Relaxed structures from a DFT study of Gd on C's site in SiC (P63mc)

They can include metastable forms and reference structures, such as a clean host or a free molecule. Learned potentials proposed many of the starting structures, and made any amorphous part.

A periodic cell (C91GdSi92, charge -1), relaxed in r2SCAN:
184
Lattice="1.5389 7.9964 10.0772 10.7724 7.9964 0 -9.2335 10.6619 0" pbc="T T T"
Si -1.548 2.677 0.001
Si 1.551 2.68 0.003
Si -3.08 5.332 0.004
Si -0.001 5.326 0.006
Si 3.079 5.334 0.003
Si 4.614 7.996 -0.001
Si -3.07 10.66 0
Si 6.16 10.658 0.001
Si -4.618 13.323 0.005
Si -1.545 13.323 0.005
Si 4.627 13.324 0.009
C -4.535 7.952 1.841
C 7.646 8.037 1.825
C -6.107 10.701 1.829
C -3.165 15.946 1.842
C 1.552 2.691 1.886
C -0.004 5.329 1.89
C 3.057 5.337 1.887
C -1.515 7.991 1.883
C 1.537 7.994 1.882
C 4.593 7.991 1.881
C -3.051 10.647 1.881
C 0.01 10.653 1.883
C 3.086 10.655 1.882
C 6.162 10.65 1.887
C 9.226 10.678 1.884
C -4.628 13.306 1.892
C -1.559 13.307 1.889
C 1.541 13.285 1.877
C 4.64 13.307 1.891
C 7.703 13.314 1.888
C -0.021 15.888 1.868
C 3.101 15.889 1.872
Gd 1.539 17.751 2.08
Si -1.538 4.431 2.518
Si 1.532 4.443 2.519
Si -3.044 7.087 2.499
Si 0.008 7.103 2.513
Si 3.07 7.107 2.511
Si 6.12 7.062 2.514
Si -4.58 9.728 2.518
Si -1.524 9.766 2.511
Si 1.546 9.769 2.508
Si 4.624 9.761 2.51
Si 7.712 9.77 2.507
Si 10.778 9.771 2.543
Si -6.175 12.432 2.512
Si -3.087 12.416 2.515
Si -0.017 12.427 2.51
Si 3.098 12.426 2.511
Si 6.168 12.422 2.515
Si 1.539 15.011 2.54
Si -4.657 15.082 2.502
Si -1.613 15.1 2.539
Si 4.691 15.099 2.541
Si -0.846 17.323 2.824
Si 3.923 17.326 2.829
C 1.541 4.454 4.416
C -0.001 7.106 4.405
C 3.073 7.109 4.406
C -4.585 9.782 4.429
C -1.529 9.771 4.405
C 1.544 9.772 4.4
C 4.617 9.774 4.405
C 7.705 9.771 4.41
C -6.166 12.437 4.415
C -3.081 12.432 4.414
C -0.001 12.439 4.403
C 3.079 12.441 4.404
C 6.162 12.43 4.413
C 9.23 12.448 4.414
C -4.629 15.1 4.407
C -1.553 15.076 4.441
C 1.54 15.092 4.428
C 4.631 15.073 4.44
C 7.697 15.099 4.396
C -3.105 17.776 4.422
C -0.012 17.754 4.43
C 3.093 17.753 4.436
C 1.541 20.505 4.474
Si 0 5.332 5.035
Si -1.543 7.99 5.018
Si 1.536 7.994 5.019
Si 4.605 8 5.033
Si -3.058 10.664 5.047
Si 0.007 10.665 5.017
Si 3.079 10.667 5.017
Si 6.16 10.656 5.029
Si -4.621 13.324 5.031
Si -1.545 13.309 5.049
Si 1.539 13.311 5.043
Si 4.624 13.306 5.049
Si 7.695 13.329 5.033
Si -6.158 15.998 5.035
Si -3.091 15.989 5.038
Si 6.166 15.991 5.037
Si 1.541 18.71 5.009
Si 9.236 10.683 5.053
Si -0.006 15.959 5.078
Si 3.086 15.958 5.081
Si -1.562 18.675 5.067
Si 4.645 18.675 5.074
Si 3.077 21.346 5.054
C 1.538 8.006 6.904
C -3.067 10.666 6.933
C 0.003 10.678 6.895
C 3.079 10.679 6.896
C 6.156 10.66 6.919
C -4.616 13.327 6.922
C -1.536 13.319 6.935
C 1.54 13.324 6.929
C 4.617 13.319 6.934
C 7.69 13.327 6.924
C 10.773 13.333 6.929
C -6.156 15.999 6.93
C -3.08 15.992 6.927
C 0.002 15.982 6.947
C 3.079 15.981 6.949
C 6.157 15.994 6.922
C 9.222 15.988 6.898
C 1.542 18.65 6.91
C -4.611 18.659 6.911
C -1.539 18.661 6.937
C 4.625 18.66 6.945
C -0.008 21.329 6.937
C 3.09 21.33 6.941
Si -0.023 8.905 7.495
Si 3.096 8.908 7.501
Si 9.229 14.217 7.549
Si -1.533 11.549 7.564
Si 1.541 11.546 7.551
Si 4.619 11.548 7.558
Si 7.69 11.549 7.561
Si -3.077 14.212 7.553
Si 0 14.204 7.57
Si 3.079 14.203 7.57
Si 6.153 14.218 7.554
Si -7.695 16.892 7.56
Si -4.616 16.886 7.554
Si -1.54 16.88 7.558
Si 1.541 16.88 7.563
Si 4.623 16.877 7.562
Si 7.693 16.884 7.551
Si 3.079 19.549 7.555
Si -3.079 19.552 7.559
Si 0.006 19.55 7.555
Si 6.167 19.551 7.566
Si 1.54 22.212 7.555
Si 4.623 22.215 7.562
C 3.138 8.942 9.357
C 1.54 11.55 9.447
C -3.078 14.211 9.44
C 6.147 14.223 9.44
C 9.223 14.215 9.446
C -4.607 16.882 9.449
C -1.528 16.884 9.441
C 4.616 16.881 9.449
C 7.685 16.883 9.438
C 10.712 16.937 9.351
C -3.066 19.547 9.444
C 0.007 19.545 9.446
C 3.079 19.542 9.447
C -1.541 22.205 9.447
C 1.539 22.205 9.448
C -1.542 11.56 9.453
C 4.625 11.559 9.45
C 0.001 14.212 9.458
C 3.075 14.212 9.457
C 1.542 16.881 9.452
C 6.159 19.547 9.455
C 4.622 22.207 9.453
C 3.078 24.902 9.466
Si 1.538 8.167 9.875
Si 9.231 16.004 10.046
Si 7.667 13.316 10.066
Si -3.053 15.982 10.064
Si 0.004 15.991 10.076
Si 3.079 15.991 10.075
Si -4.614 18.67 10.051
Si 1.541 18.657 10.076
Si 4.621 18.656 10.074
Si 3.079 21.319 10.068
Si 1.522 23.979 10.057
Si 4.634 23.98 10.061

A periodic cell (C91GdSi92, charge +1), relaxed in r2SCAN:
184
Lattice="1.5389 7.9964 10.0772 10.7724 7.9964 0 -9.2335 10.6619 0" pbc="T T T"
Si -1.538 2.687 0.006
Si -3.081 5.339 0.007
Si -0.004 5.334 0.011
Si 3.081 5.334 0.014
Si 6.153 5.329 0.007
Si -4.606 7.993 0.001
Si -1.538 7.994 0.012
Si 1.537 7.993 0.014
Si 4.616 7.995 0.016
Si 7.698 7.988 0.011
Si -3.063 10.656 0.012
Si 0.003 10.662 0.016
Si 3.079 10.665 0.017
Si 6.16 10.663 0.013
Si -4.616 13.327 0.01
Si -1.546 13.323 0.013
Si 1.533 13.335 0.015
Si 4.622 13.333 0.015
Si -0.015 15.993 0.011
Gd 2.123 18.594 1.149
C 1.524 2.625 1.868
C -0.009 5.322 1.897
C 3.073 5.321 1.898
C -4.624 7.997 1.89
C -1.542 7.992 1.901
C 1.533 7.991 1.901
C 4.605 7.988 1.899
C 7.669 8.001 1.884
C -6.129 10.64 1.892
C -3.069 10.652 1.897
C 0.004 10.661 1.903
C 3.074 10.662 1.902
C 6.147 10.663 1.894
C 9.175 10.716 1.889
C -4.628 13.312 1.896
C -1.559 13.303 1.894
C 1.538 13.334 1.897
C 4.614 13.325 1.896
C 7.673 13.349 1.89
C -0.03 15.933 1.892
C -3.081 15.984 1.887
C 3.077 16.004 1.892
Si 1.528 4.412 2.506
Si -1.573 4.463 2.518
Si -3.09 7.112 2.519
Si -0.002 7.102 2.519
Si 3.07 7.101 2.517
Si 6.16 7.103 2.509
Si -4.594 9.765 2.526
Si -1.533 9.772 2.522
Si 1.538 9.769 2.52
Si 4.615 9.771 2.514
Si 7.68 9.768 2.521
Si -6.162 12.425 2.541
Si -3.082 12.424 2.525
Si -0.005 12.444 2.517
Si 3.072 12.444 2.517
Si 6.15 12.437 2.523
Si -4.615 15.094 2.515
Si -1.547 15.079 2.52
Si 1.52 15.11 2.537
Si 4.621 15.092 2.523
Si 0.004 17.751 2.539
Si 10.668 9.864 2.662
Si 3.389 17.578 2.9
C 1.54 4.428 4.403
C -0.002 7.102 4.426
C 3.076 7.104 4.425
C -4.602 9.775 4.431
C -1.536 9.773 4.415
C 1.539 9.771 4.426
C 4.621 9.773 4.404
C 7.698 9.767 4.42
C -6.162 12.424 4.439
C -3.076 12.435 4.422
C 6.153 12.434 4.419
C 9.215 12.436 4.411
C 0.002 12.451 4.408
C 3.077 12.452 4.404
C -4.607 15.094 4.406
C -1.532 15.1 4.415
C 1.55 15.116 4.435
C 4.618 15.098 4.427
C 7.683 15.101 4.411
C -3.061 17.76 4.396
C 0 17.761 4.456
C 1.53 20.467 4.521
C 3.142 17.736 4.661
Si -0.014 5.308 5.008
Si -1.558 7.992 5.012
Si 1.535 7.994 5.014
Si 4.644 7.988 4.992
Si -3.069 10.665 5.049
Si -0.004 10.682 5.008
Si 3.087 10.683 4.999
Si 6.162 10.657 5.034
Si -4.613 13.322 5.044
Si -1.538 13.333 5.039
Si 1.54 13.335 5.039
Si 4.619 13.322 5.042
Si 7.685 13.326 5.041
Si -6.145 15.973 5.005
Si -3.066 15.989 5.027
Si 6.154 15.993 5.05
Si -1.528 18.648 5.043
Si 9.215 10.671 5.079
Si 3.09 15.944 5.14
Si -0.002 15.997 5.055
Si 1.534 18.657 5.071
Si 4.67 18.667 5.14
Si 3.078 21.327 5.074
C -3.075 10.667 6.939
C -0.012 10.707 6.889
C 3.088 10.709 6.873
C 6.158 10.662 6.926
C -4.608 13.324 6.937
C -1.539 13.339 6.929
C 1.54 13.331 6.931
C 4.619 13.334 6.933
C 7.688 13.327 6.932
C 10.743 13.295 6.89
C -6.131 15.966 6.889
C -3.07 15.992 6.917
C 0.004 15.989 6.944
C 6.144 15.995 6.937
C 9.19 15.982 6.895
C -4.57 18.644 6.866
C -1.529 18.655 6.936
C 1.529 7.999 6.994
C 3.077 15.97 6.998
C 1.543 18.658 6.965
C 4.64 18.67 6.999
C -0.018 21.321 6.957
C 3.086 21.324 6.956
Si 3.224 8.968 7.419
Si -0.156 8.979 7.465
Si 1.539 11.564 7.544
Si -7.7 16.725 7.466
Si -4.601 16.875 7.528
Si -3.048 19.55 7.549
Si -1.554 11.578 7.564
Si 4.635 11.568 7.552
Si 7.689 11.552 7.576
Si -3.075 14.223 7.561
Si 0.001 14.22 7.568
Si 3.078 14.202 7.593
Si 6.153 14.22 7.569
Si 9.223 14.208 7.555
Si -1.532 16.88 7.564
Si 1.535 16.88 7.588
Si 4.616 16.879 7.595
Si 7.666 16.887 7.569
Si 0.003 19.541 7.58
Si 3.08 19.546 7.592
Si 6.17 19.555 7.597
Si 1.527 22.187 7.572
Si 4.629 22.193 7.571
Si 1.511 8.035 8.921
C 3.159 8.932 9.259
C 3.069 24.854 9.347
C 1.539 11.553 9.44
C 4.625 11.556 9.448
C 9.235 14.218 9.447
C -4.6 16.878 9.42
C 10.735 16.919 9.37
C -3.057 19.55 9.449
C -1.538 11.558 9.455
C -3.079 14.22 9.454
C 0 14.215 9.461
C 3.078 14.206 9.477
C 6.155 14.218 9.46
C -1.536 16.88 9.46
C 1.538 16.88 9.477
C 4.618 16.881 9.479
C 7.696 16.881 9.459
C 0.003 19.544 9.469
C 3.08 19.553 9.479
C 6.163 19.554 9.479
C -1.545 22.213 9.464
C 1.533 22.214 9.46
C 4.618 22.223 9.466
Si 3.084 10.684 10.04
Si -4.562 18.641 10.03
Si 4.64 24.001 10.058

A periodic cell (C91GdSi92, charge +3), relaxed in r2SCAN:
184
Lattice="1.5389 7.9964 10.0772 10.7724 7.9964 0 -9.2335 10.6619 0" pbc="T T T"
Si -3.075 5.32 0.01
Si 0.002 5.327 0.01
Si 3.073 5.332 0.007
Si -4.614 7.989 0.011
Si -1.54 7.987 0.018
Si 1.535 7.993 0.013
Si 4.596 7.99 0.007
Si -6.149 10.647 0.008
Si -3.079 10.655 0.021
Si 0.003 10.659 0.022
Si 3.08 10.663 0.017
Si 6.158 10.662 0.011
Si -4.619 13.325 0.015
Si -1.553 13.313 0.014
Si 1.543 13.329 0.017
Si 4.623 13.331 0.014
Gd 1.016 18.357 1.069
C 1.595 2.679 1.892
C 0.007 5.308 1.898
C 3.089 5.338 1.896
C -4.624 7.997 1.895
C -1.541 7.985 1.903
C 1.536 7.993 1.901
C 4.607 8 1.895
C 7.684 7.971 1.88
C 9.299 10.537 1.876
C -6.11 10.685 1.903
C -3.064 10.659 1.902
C 0.009 10.665 1.905
C 3.083 10.67 1.903
C 6.173 10.654 1.897
C -4.593 13.333 1.898
C -1.538 13.319 1.897
C 7.705 13.292 1.892
C 1.54 13.356 1.9
C 4.607 13.354 1.898
C -3.083 15.988 1.885
C -0.028 15.998 1.886
C 3.007 16.108 1.883
Si -1.52 4.402 2.515
Si 1.562 4.455 2.523
Si -3.08 7.088 2.519
Si 0 7.1 2.519
Si 3.072 7.111 2.521
Si 6.123 7.093 2.513
Si 7.7 9.748 2.546
Si -4.582 9.771 2.537
Si -1.531 9.77 2.523
Si 1.543 9.773 2.521
Si 4.621 9.777 2.522
Si -3.067 12.432 2.534
Si 0.004 12.447 2.525
Si 6.152 12.438 2.528
Si -6.105 12.458 2.542
Si 3.074 12.454 2.523
Si -4.61 15.101 2.522
Si -1.566 15.078 2.524
Si 4.605 15.137 2.53
Si 1.52 15.126 2.552
Si 3.205 17.854 2.683
Si 1.682 20.494 2.676
Si -0.327 17.582 2.891
C 1.545 4.429 4.415
C -0.003 7.096 4.425
C 3.076 7.103 4.427
C -4.616 9.772 4.429
C -1.541 9.768 4.412
C 1.54 9.77 4.427
C 4.618 9.773 4.413
C 7.697 9.75 4.438
C -6.145 12.438 4.436
C -3.074 12.433 4.426
C 0 12.449 4.412
C 6.145 12.432 4.417
C 9.222 12.41 4.399
C 3.071 12.451 4.411
C -4.604 15.096 4.411
C -1.541 15.094 4.426
C 1.524 15.121 4.443
C 4.598 15.113 4.418
C 7.677 15.088 4.403
C -3.08 17.763 4.413
C 3.093 17.777 4.511
C 1.554 20.439 4.506
C -0.058 17.734 4.649
Si -0.014 5.303 5
Si -1.565 7.985 4.998
Si 1.538 7.994 5.003
Si 4.625 7.995 5.013
Si -3.076 10.66 5.045
Si -0.007 10.677 5.005
Si 3.083 10.68 5.009
Si 6.151 10.661 5.045
Si 1.535 13.329 5.047
Si 4.61 13.331 5.039
Si 7.682 13.315 5.029
Si -6.137 15.974 5.011
Si -3.077 15.985 5.048
Si 6.146 15.99 5.041
Si 9.221 10.654 5.071
Si -4.603 13.325 5.054
Si -1.541 13.318 5.05
Si -0.02 15.939 5.146
Si 3.072 15.984 5.082
Si -1.592 18.664 5.14
Si 1.536 18.651 5.112
Si 4.643 18.67 5.095
Si 3.107 21.327 5.087
C -3.079 10.659 6.935
C -0.01 10.699 6.886
C 3.091 10.704 6.894
C 6.154 10.66 6.936
C -4.606 13.32 6.942
C -1.54 13.329 6.94
C 1.537 13.327 6.936
C 4.614 13.337 6.928
C 7.683 13.316 6.917
C 10.737 13.286 6.879
C -6.122 15.96 6.89
C -3.074 15.991 6.936
C 6.14 15.989 6.929
C 9.184 15.972 6.878
C -4.575 18.648 6.899
C -0.012 21.309 6.948
C 1.543 7.994 6.981
C -0.004 15.967 7
C 3.071 15.989 6.957
C -1.553 18.659 6.996
C 1.539 18.654 6.98
C 4.624 18.661 6.966
C 3.089 21.319 6.96
Si -0.152 8.961 7.429
Si -7.699 16.705 7.434
Si 3.236 8.977 7.458
Si 1.54 11.56 7.547
Si 9.211 14.199 7.522
Si 7.66 16.882 7.548
Si 7.689 11.546 7.569
Si -1.554 11.563 7.559
Si 4.634 11.576 7.561
Si -3.074 14.214 7.573
Si -0.001 14.197 7.597
Si 3.075 14.214 7.575
Si 6.149 14.216 7.558
Si -4.604 16.875 7.552
Si -1.543 16.871 7.598
Si 1.537 16.872 7.601
Si 4.609 16.879 7.579
Si -0.002 19.539 7.598
Si 3.083 19.54 7.597
Si 6.162 19.545 7.584
Si -3.065 19.558 7.593
Si 1.528 22.178 7.561
Si 4.636 22.189 7.574
Si 1.571 8.012 8.864
C 10.717 16.891 9.299
C 3.064 24.818 9.304
C 3.098 8.891 9.385
C 1.543 11.54 9.444
C 9.208 14.198 9.419
C -4.618 16.883 9.448
C -1.531 11.537 9.459
C 4.614 11.547 9.459
C -3.073 14.212 9.465
C 0.001 14.2 9.48
C 3.074 14.21 9.466
C 6.148 14.213 9.453
C -1.543 16.875 9.481
C 1.536 16.878 9.484
C 4.61 16.882 9.469
C 7.673 16.882 9.45
C -3.089 19.545 9.479
C -0.004 19.54 9.48
C 3.081 19.551 9.482
C 6.162 19.55 9.475
C -1.546 22.204 9.459
C 1.531 22.192 9.457
C 4.62 22.221 9.469
Si 0.013 10.656 10.043
Si 9.169 15.963 10.024
Si 1.482 23.946 10.03
Si 3.076 10.67 10.073
Si 7.669 13.311 10.075
Si 4.625 23.998 10.051

A periodic cell (C91GdSi92, atomic moments summing to 0.4 μB), relaxed in r2SCAN:
184
Lattice="1.5389 7.9964 10.0772 10.7724 7.9964 0 -9.2335 10.6619 0" pbc="T T T"
Si -1.549 2.675 0.004
Si 1.551 2.677 0.005
Si -3.08 5.329 0.004
Si -0.001 5.322 0.007
Si 3.077 5.332 0.003
Si 6.159 10.657 -0.001
Si -4.618 13.325 0.004
Si 4.627 13.319 0.003
C 7.607 8.028 1.835
C -6.067 10.694 1.838
C 1.554 2.683 1.889
C -0.003 5.323 1.891
C 3.062 5.336 1.889
C -4.559 7.964 1.86
C -1.522 7.989 1.884
C 1.528 7.992 1.883
C 4.569 7.998 1.877
C 6.16 10.646 1.887
C -3.03 10.652 1.876
C 0.016 10.651 1.882
C 3.083 10.653 1.882
C 9.222 10.672 1.888
C -4.622 13.312 1.892
C -1.557 13.292 1.884
C 1.541 13.289 1.879
C 4.641 13.291 1.887
C 7.701 13.317 1.888
C -0.042 15.889 1.887
C 3.119 15.888 1.889
C -3.138 15.961 1.863
Gd 1.541 17.761 2.124
Si -1.539 4.431 2.52
Si 1.535 4.438 2.521
Si -3.05 7.088 2.507
Si 0.002 7.098 2.516
Si 3.054 7.104 2.515
Si 6.071 7.09 2.504
Si -4.536 9.751 2.507
Si -1.512 9.762 2.514
Si 1.547 9.765 2.512
Si 4.618 9.767 2.513
Si 7.706 9.772 2.516
Si 10.777 9.771 2.55
Si -6.168 12.437 2.519
Si -3.086 12.417 2.517
Si -0.01 12.42 2.514
Si 3.093 12.421 2.514
Si 6.173 12.416 2.517
Si -4.651 15.087 2.512
Si -1.605 15.054 2.531
Si 4.684 15.055 2.532
Si 1.539 15.012 2.552
Si -0.826 17.354 2.805
Si 3.904 17.354 2.808
C 1.543 4.455 4.418
C -0.001 7.105 4.409
C 3.073 7.11 4.409
C -4.593 9.778 4.418
C -1.529 9.77 4.407
C 1.544 9.771 4.404
C 4.617 9.774 4.407
C 7.704 9.773 4.416
C -6.164 12.44 4.418
C -3.08 12.433 4.413
C -0.001 12.438 4.405
C 3.08 12.44 4.406
C 6.161 12.431 4.413
C 9.23 12.449 4.417
C -4.628 15.101 4.412
C -1.552 15.083 4.43
C 1.539 15.09 4.433
C 4.629 15.082 4.43
C 7.696 15.1 4.401
C -3.096 17.773 4.411
C -0.017 17.752 4.423
C 3.097 17.751 4.426
C 1.541 20.511 4.478
Si 0 5.332 5.039
Si -1.541 7.99 5.023
Si 1.535 7.994 5.027
Si 4.605 8 5.033
Si -3.058 10.663 5.043
Si 0.007 10.662 5.024
Si 3.079 10.665 5.023
Si 6.158 10.658 5.034
Si -4.619 13.326 5.036
Si -1.543 13.31 5.048
Si 1.539 13.307 5.048
Si 4.623 13.308 5.048
Si 7.695 13.329 5.037
Si -6.16 15.999 5.041
Si -3.092 15.989 5.04
Si 6.167 15.99 5.038
Si 1.541 18.717 5.009
Si 9.236 10.687 5.058
Si -0.004 15.957 5.08
Si 3.084 15.956 5.081
Si -1.564 18.68 5.069
Si 4.645 18.68 5.072
Si 3.077 21.35 5.059
C 1.539 8.004 6.913
C -3.071 10.664 6.928
C 0.002 10.674 6.902
C 3.079 10.676 6.902
C 6.156 10.661 6.922
C -4.616 13.327 6.926
C -1.537 13.321 6.932
C 1.539 13.321 6.932
C 4.617 13.322 6.932
C 7.69 13.327 6.927
C 10.773 13.332 6.933
C -6.155 15.999 6.935
C -3.078 15.992 6.927
C 0 15.981 6.946
C 3.078 15.981 6.947
C 6.155 15.994 6.922
C 9.222 15.987 6.904
C 1.542 18.647 6.905
C -4.608 18.657 6.911
C -1.538 18.658 6.937
C 4.624 18.658 6.94
C -0.008 21.33 6.942
C 3.091 21.33 6.944
Si -0.022 8.901 7.506
Si 3.096 8.904 7.509
Si -1.535 11.548 7.561
Si 1.54 11.544 7.556
Si 4.618 11.548 7.558
Si 7.689 11.55 7.564
Si -3.076 14.212 7.556
Si 0 14.203 7.571
Si 3.078 14.203 7.571
Si 6.153 14.217 7.556
Si 9.229 14.216 7.55
Si -7.695 16.89 7.566
Si -4.615 16.885 7.554
Si -1.54 16.879 7.561
Si 1.54 16.878 7.562
Si 4.62 16.877 7.561
Si 7.692 16.883 7.55
Si 0.007 19.55 7.552
Si 3.078 19.549 7.554
Si 6.165 19.549 7.564
Si -3.078 19.552 7.558
Si 1.54 22.213 7.558
Si 4.623 22.216 7.565
C 3.137 8.934 9.371
C -3.077 14.212 9.445
C 6.148 14.221 9.445
C 9.223 14.214 9.45
C -1.53 16.881 9.446
C 4.61 16.881 9.448
C 7.681 16.882 9.439
C 10.714 16.928 9.368
C -3.063 19.547 9.444
C 0.011 19.542 9.442
C 3.079 19.542 9.446
C 1.54 11.545 9.451
C -1.544 11.557 9.452
C 4.625 11.559 9.451
C 0.001 14.21 9.459
C 3.074 14.21 9.458
C -4.607 16.882 9.452
C 1.54 16.88 9.45
C 6.158 19.543 9.453
C -1.541 22.208 9.453
C 1.54 22.206 9.453
C 4.623 22.207 9.459
C 3.078 24.896 9.478
Si 1.54 8.154 9.902
Si 9.224 16 10.044
Si -4.607 18.667 10.049
Si 7.673 13.32 10.068
Si -3.059 15.984 10.067
Si 0.004 15.987 10.076
Si 3.075 15.988 10.075
Si 6.145 15.994 10.069
Si -1.525 18.656 10.069
Si 1.544 18.654 10.074
Si 4.619 18.655 10.073
Si -0.005 21.315 10.075
Si 3.08 21.318 10.069
Si 1.52 23.978 10.061
Si 4.636 23.98 10.064

A periodic cell (C91GdSi92, charge +2, atomic moments summing to 0.7 μB), relaxed in r2SCAN:
184
Lattice="1.5389 7.9964 10.0772 10.7724 7.9964 0 -9.2335 10.6619 0" pbc="T T T"
Si -1.535 2.675 0.004
Si -3.076 5.332 0.009
Si -0.003 5.329 0.014
Si 3.079 5.328 0.015
Si 6.15 5.327 0.005
Si -4.598 7.987 0.003
Si -1.535 7.992 0.015
Si 1.537 7.991 0.016
Si 4.611 7.991 0.016
Si 7.684 7.983 0.003
Si -3.063 10.657 0.013
Si 0.004 10.662 0.019
Si 3.08 10.662 0.019
Si 6.16 10.66 0.014
Si -4.618 13.326 0.013
Si -1.543 13.326 0.013
Si 1.537 13.329 0.015
Si 4.632 13.32 0.015
Gd 2.047 18.371 1.112
C 1.523 2.62 1.881
C -0.007 5.318 1.899
C 3.077 5.319 1.901
C -4.614 7.996 1.892
C -1.539 7.993 1.903
C 1.532 7.992 1.903
C 4.598 7.992 1.901
C 7.647 8.013 1.888
C -6.144 10.641 1.892
C -3.064 10.664 1.897
C 0.005 10.667 1.905
C 3.073 10.665 1.904
C 6.144 10.664 1.896
C 9.19 10.686 1.89
C -4.624 13.313 1.897
C -1.538 13.334 1.895
C 1.541 13.346 1.898
C 4.619 13.323 1.897
C 7.681 13.336 1.892
C -3.074 15.992 1.888
C 0.023 16.023 1.883
C 3.097 15.997 1.891
Si 1.532 4.42 2.513
Si -1.564 4.451 2.52
Si -3.08 7.105 2.521
Si -0.001 7.101 2.521
Si 3.066 7.102 2.521
Si 6.136 7.106 2.517
Si -4.583 9.767 2.526
Si -1.53 9.774 2.524
Si 1.538 9.771 2.523
Si 4.61 9.774 2.52
Si 7.668 9.781 2.529
Si -6.159 12.427 2.545
Si -3.072 12.439 2.528
Si 0.002 12.45 2.521
Si 3.076 12.446 2.522
Si 6.152 12.436 2.528
Si -4.61 15.093 2.517
Si -1.53 15.115 2.519
Si 1.542 15.117 2.546
Si 4.637 15.084 2.527
Si 10.687 9.825 2.63
Si -0.09 17.811 2.626
Si 3.412 17.578 2.904
C 1.54 4.424 4.406
C -0.002 7.1 4.427
C 3.074 7.102 4.428
C -4.603 9.774 4.429
C -1.535 9.772 4.415
C 1.539 9.77 4.429
C 4.618 9.772 4.411
C 7.693 9.767 4.426
C -6.156 12.421 4.439
C -3.07 12.438 4.422
C 3.078 12.45 4.41
C 6.153 12.432 4.421
C 9.218 12.427 4.409
C 0.005 12.451 4.411
C -4.602 15.092 4.405
C -1.525 15.108 4.413
C 1.552 15.119 4.44
C 4.62 15.095 4.429
C 7.685 15.096 4.412
C -3.068 17.763 4.406
C -0.011 17.767 4.489
C 1.532 20.446 4.492
C 3.141 17.734 4.659
Si -0.015 5.305 5.004
Si -1.558 7.99 5.011
Si 1.534 7.994 5.011
Si 4.635 7.99 5.003
Si -3.066 10.665 5.048
Si -0.003 10.68 5.01
Si 3.085 10.68 5.008
Si 6.156 10.659 5.041
Si -4.607 13.321 5.045
Si -1.534 13.334 5.04
Si 1.542 13.332 5.045
Si 4.62 13.319 5.048
Si 7.687 13.321 5.041
Si -6.141 15.969 5.001
Si -3.066 15.989 5.031
Si 9.216 10.663 5.072
Si 3.096 15.94 5.145
Si 0.001 15.989 5.071
Si 6.157 15.989 5.051
Si -1.547 18.66 5.069
Si 1.539 18.656 5.088
Si 4.674 18.667 5.145
Si 3.082 21.318 5.066
C -3.074 10.664 6.939
C -0.012 10.704 6.894
C 3.088 10.703 6.887
C 6.157 10.66 6.933
C -4.604 13.319 6.935
C -1.536 13.338 6.93
C 1.541 13.328 6.936
C 4.619 13.33 6.938
C 7.688 13.323 6.931
C 10.74 13.291 6.884
C -6.123 15.958 6.882
C -3.067 15.99 6.92
C 6.145 15.992 6.939
C 9.188 15.98 6.894
C -4.575 18.644 6.882
C 3.083 21.317 6.949
C 1.53 7.997 6.992
C 0.005 15.988 6.952
C 3.078 15.967 7.001
C -1.533 18.655 6.95
C 1.544 18.655 6.97
C 4.641 18.666 7
C -0.013 21.316 6.952
Si 3.219 8.966 7.441
Si -7.696 16.711 7.442
Si -0.161 8.976 7.462
Si 9.221 14.206 7.548
Si -4.599 16.87 7.529
Si 7.69 11.549 7.574
Si -1.553 11.576 7.564
Si 1.539 11.561 7.551
Si 4.634 11.566 7.561
Si -3.072 14.219 7.562
Si 0.003 14.216 7.574
Si 3.079 14.199 7.597
Si 6.153 14.216 7.57
Si -1.532 16.877 7.571
Si 1.538 16.876 7.594
Si 4.617 16.876 7.598
Si 7.665 16.885 7.567
Si 0.004 19.54 7.585
Si 3.082 19.543 7.595
Si -3.052 19.551 7.56
Si 6.172 19.551 7.597
Si 1.529 22.185 7.566
Si 4.632 22.183 7.56
Si 1.498 8.016 8.896
C 3.128 8.907 9.305
C 3.079 24.819 9.308
C 1.537 11.544 9.446
C 9.233 14.215 9.443
C -4.598 16.87 9.425
C 10.736 16.899 9.378
C -1.535 11.549 9.457
C 4.617 11.546 9.457
C -3.074 14.214 9.456
C 0.002 14.211 9.466
C 3.078 14.203 9.481
C 6.154 14.214 9.462
C -1.533 16.879 9.464
C 1.539 16.88 9.48
C 4.617 16.879 9.481
C 7.693 16.877 9.461
C -3.064 19.547 9.457
C 0.004 19.547 9.473
C 6.166 19.547 9.479
C 3.08 19.551 9.48
C -1.544 22.21 9.465
C 1.537 22.212 9.459
C 4.626 22.198 9.457
Si -4.567 18.636 10.037
Si 4.66 23.957 10.038
Si 3.073 10.671 10.057
Si 1.524 23.986 10.06
